Relaxed structures from a DFT study of these cases:
- Ru in place of one Al atom in the top plane of the Al-terminated Al3Ti(110) surface
- Ru in place of one Al atom 1.1 Å below the Al-terminated Al3Ti(110) surface
- Ru in place of one Al atom 4.0 Å below the Al-terminated Al3Ti(110) surface
- Ru in place of one Al atom 5.4 Å below the Al-terminated Al3Ti(110) surface

They can include metastable forms, forms that only their symmetry keeps from distorting, and reference structures, such as a clean host or a free molecule. Many lattices were held, and may come from another functional. Learned potentials proposed many of the starting structures, and made any amorphous part.

A slab (41 Al, 1 Ru and 12 Ti atoms), relaxed in rev-vdW-DF2 with the first 18 atoms held:
54
Lattice="9.1961 0 0 -4.0263 7.6053 0 0 0 24.3" pbc="T T F"
Al 4.598 0 5.5
Al 6.992 1.268 5.5
Al 0.191 2.535 5.5
Al 2.585 3.803 5.5
Al 4.979 5.07 5.5
Al -1.823 6.338 5.5
Ti 0 0 6.854
Al 2.394 1.268 6.854
Ti 4.789 2.535 6.854
Al -2.013 3.803 6.854
Ti 0.381 5.07 6.854
Al 2.776 6.338 6.854
Al 4.598 0 8.209
Al 6.992 1.268 8.209
Al 0.191 2.535 8.209
Al 2.585 3.803 8.209
Al 4.979 5.07 8.209
Al -1.823 6.338 8.209
Ti 2.394 1.267 9.626
Al 4.787 2.538 9.563
Ti 7.182 3.802 9.641
Al 0.381 5.07 9.568
Ti 2.776 6.339 9.641
Al -4.024 7.601 9.564
Al 4.601 0 10.932
Al 6.992 1.267 10.93
Al 0.188 2.533 10.931
Al 2.583 3.804 10.933
Al 4.979 5.07 10.942
Al -1.821 6.336 10.933
Ti 0.002 0.001 12.266
Al 2.395 1.266 12.302
Ti 4.786 2.534 12.266
Al 7.191 3.78 12.336
Ti 0.381 5.07 12.28
Al 2.767 6.36 12.336
Al 4.559 0.012 13.633
Al 6.992 1.267 13.636
Al 0.229 2.523 13.633
Al 2.591 3.812 13.636
Al 4.979 5.07 13.641
Al -1.83 6.328 13.636
Ti 2.394 1.267 15.007
Ti 7.18 3.701 15.068
Ti 2.778 6.44 15.068
Al -0.009 0.056 15.186
Al 4.797 2.479 15.187
Al 0.381 5.07 15.214
Ru 6.991 1.267 16.108
Al 2.585 3.784 16.292
Al 4.979 5.07 16.307
Al -1.823 6.356 16.293
Al 4.645 0.092 16.357
Al 0.143 2.444 16.356

A slab (41 Al, 1 Ru and 12 Ti atoms), relaxed in rev-vdW-DF2 with the first 18 atoms held:
54
Lattice="9.1961 0 0 -4.0263 7.6053 0 0 0 24.3" pbc="T T F"
Al 4.598 0 5.5
Al 6.992 1.268 5.5
Al 0.191 2.535 5.5
Al 2.585 3.803 5.5
Al 4.979 5.07 5.5
Al -1.823 6.338 5.5
Ti 0 0 6.854
Al 2.394 1.268 6.854
Ti 4.789 2.535 6.854
Al -2.013 3.803 6.854
Ti 0.381 5.07 6.854
Al 2.776 6.338 6.854
Al 4.598 0 8.209
Al 6.992 1.268 8.209
Al 0.191 2.535 8.209
Al 2.585 3.803 8.209
Al 4.979 5.07 8.209
Al -1.823 6.338 8.209
Al 0.001 0 9.57
Ti 2.394 1.267 9.639
Al 4.787 2.534 9.57
Ti -2.014 3.802 9.625
Al 0.381 5.07 9.561
Ti 2.776 6.338 9.625
Al 6.993 1.267 10.931
Al 0.188 2.537 10.937
Al 2.584 3.805 10.937
Al 4.979 5.07 10.931
Al -1.822 6.334 10.938
Al 0.574 7.603 10.937
Ti 0.017 0.008 12.283
Al 2.394 1.266 12.334
Ti 4.772 2.525 12.283
Al 7.156 3.787 12.301
Ti 0.381 5.069 12.301
Al 2.803 6.352 12.302
Al 6.992 1.267 13.636
Al 0.18 2.552 13.637
Al 2.576 3.82 13.637
Al 4.979 5.069 13.636
Al -1.813 6.318 13.638
Al 0.582 7.586 13.638
Ti 7.167 3.794 15.026
Ru 0.381 5.066 14.953
Ti 2.788 6.344 15.026
Ti 2.393 1.267 15.051
Al 0.027 0.013 15.19
Al 4.759 2.518 15.19
Al 6.991 1.266 16.291
Al 0.167 2.679 16.268
Al 2.474 3.9 16.268
Al 4.977 5.068 16.291
Al -1.715 6.235 16.268
Al 0.591 7.456 16.268

A slab (41 Al, 1 Ru and 12 Ti atoms), relaxed in rev-vdW-DF2 with the first 18 atoms held:
54
Lattice="9.1961 0 0 -4.0263 7.6053 0 0 0 24.3" pbc="T T F"
Al 4.598 0 5.5
Al 6.992 1.268 5.5
Al 0.191 2.535 5.5
Al 2.585 3.803 5.5
Al 4.979 5.07 5.5
Al -1.823 6.338 5.5
Ti 0 0 6.854
Al 2.394 1.268 6.854
Ti 4.789 2.535 6.854
Al -2.013 3.803 6.854
Ti 0.381 5.07 6.854
Al 2.776 6.338 6.854
Al 4.598 0 8.209
Al 6.992 1.268 8.209
Al 0.191 2.535 8.209
Al 2.585 3.803 8.209
Al 4.979 5.07 8.209
Al -1.823 6.338 8.209
Al 0.019 0.01 9.546
Al 0.362 5.06 9.546
Ti 2.409 1.275 9.638
Al 4.789 2.535 9.566
Ti 7.168 3.794 9.638
Ti 2.775 6.338 9.65
Al 7.002 1.221 10.947
Al 0.191 2.535 10.929
Al 2.575 3.849 10.947
Al 4.946 5.104 10.947
Al -1.823 6.337 10.929
Al 0.604 7.571 10.947
Ti 0.009 0.004 12.254
Al 2.414 1.276 12.32
Ti 4.788 2.535 12.257
Al 7.164 3.791 12.32
Ti 0.371 5.064 12.254
Ru 2.774 6.337 12.353
Al 7.001 1.213 13.621
Al 0.19 2.534 13.627
Al 2.576 3.854 13.621
Al 4.94 5.106 13.621
Al -1.823 6.336 13.627
Al 0.61 7.567 13.621
Ti 2.402 1.27 15.016
Ti 7.175 3.797 15.016
Ti 2.775 6.336 15.028
Al 0.014 0.006 15.222
Al 4.789 2.533 15.161
Al 0.367 5.061 15.222
Al 4.598 0.004 16.278
Al 6.987 1.269 16.278
Al 0.19 2.534 16.278
Al 2.59 3.798 16.278
Al 4.979 5.063 16.278
Al -1.823 6.336 16.278

A slab (41 Al, 1 Ru and 12 Ti atoms), relaxed in rev-vdW-DF2 with the first 18 atoms held:
54
Lattice="9.1961 0 0 -4.0263 7.6053 0 0 0 24.3" pbc="T T F"
Al 4.598 0 5.5
Al 6.992 1.268 5.5
Al 0.191 2.535 5.5
Al 2.585 3.803 5.5
Al 4.979 5.07 5.5
Al -1.823 6.338 5.5
Ti 0 0 6.854
Al 2.394 1.268 6.854
Ti 4.789 2.535 6.854
Al -2.013 3.803 6.854
Ti 0.381 5.07 6.854
Al 2.776 6.338 6.854
Al 4.598 0 8.209
Al 6.992 1.268 8.209
Al 0.191 2.535 8.209
Al 2.585 3.803 8.209
Al 4.979 5.07 8.209
Al -1.823 6.338 8.209
Al -0.046 0.09 9.574
Al 4.783 2.532 9.58
Al 0.419 4.985 9.566
Ti 2.772 6.336 9.631
Ti 2.339 1.318 9.653
Ti -1.962 3.745 9.661
Ru 0.169 2.55 10.932
Al 2.549 3.784 10.948
Al 4.974 5.07 10.939
Al -1.835 6.337 10.926
Al 0.554 7.597 10.935
Al 7.006 1.273 10.955
Ti 9.16 0.05 12.249
Ti 0.378 4.991 12.242
Al 2.323 1.341 12.316
Ti 4.768 2.524 12.284
Al 7.206 3.713 12.327
Al 2.756 6.327 12.331
Al 0.167 2.52 13.604
Al 4.971 5.067 13.641
Al -1.847 6.326 13.613
Al 0.535 7.586 13.639
Al 6.934 1.245 13.686
Al 2.601 3.799 13.684
Ti 2.374 1.255 15.035
Ti 7.151 3.786 15.043
Ti 2.749 6.322 15.065
Al 4.763 2.519 15.203
Al 0.358 5.043 15.185
Al 5.141 7.601 15.181
Al 6.967 1.243 16.328
Al 0.164 2.518 16.269
Al 2.556 3.792 16.327
Al 4.951 5.057 16.297
Al -1.849 6.323 16.265
Al 0.544 7.588 16.295
